Relaxed crystal structures

Ca(BH4)2 (P-4n2), relaxed in r2SCAN:
{"group": "P-4n2", "cell": {"a": 6.082, "c": 6.699}, "sites": [["Ca", "2a", 0, 0, 0], ["B", "4f", 0.2471, 0.2529, 0.25], ["H", "8i", 0.3229, 0.1606, 0.103], ["H", "8i", 0.0499, 0.2238, 0.2722]]}

Ca(BH4)2 (C2), relaxed in r2SCAN:
{"group": "C2", "cell": {"a": 3.946, "b": 7.017, "c": 6.497, "beta": 86.77}, "sites": [["Ca", "2a", 0, 0, 0], ["H", "2a", 0, 0.678, 0], ["H", "2b", 0, 0.4136, 0.5], ["B", "4c", 0.0969, 0.3116, 0.3381], ["H", "4c", 0.4858, -0.0752, 0.2156], ["H", "4c", 0.9737, 0.1563, 0.3252], ["H", "4c", 0.8998, 0.814, 0.3381]]}

Ca(BH4)2 (Fddd), relaxed in r2SCAN:
{"group": "Fddd", "origin": 2, "cell": {"a": 9.875, "b": 9.468, "c": 10.8}, "sites": [["Ca", "8a", 0.125, 0.125, 0.125], ["H", "16c", 0, 0, 0], ["B", "16g", 0.125, 0.125, 0.7054], ["H", "16f", 0.125, 0.7292, 0.125], ["H", "32h", 0.2297, 0.1288, 0.7591]]}

Ca(BH4)2 (Ccce), relaxed in r2SCAN:
{"group": "Ccce", "origin": 1, "cell": {"a": 6.754, "b": 7.162, "c": 7.422}, "sites": [["Ca", "4a", 0, 0, 0], ["B", "8h", 0.25, 0.25, 0.2413], ["H", "8d", 0, 0.25, 0.25], ["H", "8h", 0.25, 0.25, 0.4028], ["H", "16i", 0.2381, 0.3936, 0.1595]]}

Ca(BH4)2 (C222), relaxed in r2SCAN:
{"group": "C222", "cell": {"a": 6.219, "b": 7.354, "c": 3.828}, "sites": [["Ca", "2a", 0, 0, 0], ["H", "4h", 0, 0.1734, 0.5], ["B", "4k", 0.25, 0.25, 0.5213], ["H", "4k", 0.25, 0.25, 0.2064], ["H", "8l", 0.3193, 0.1203, 0.6775]]}

Ca(BH4)2 (Pmna), relaxed in r2SCAN:
{"group": "Pmna", "cell": {"a": 6.327, "b": 3.867, "c": 7.188}, "sites": [["Ca", "2a", 0, 0, 0], ["H", "4h", 0, 0.5474, 0.1856], ["B", "4g", 0.25, 0.5595, 0.25], ["H", "4g", 0.25, 0.2474, 0.25], ["H", "8i", 0.3089, 0.714, 0.1136]]}
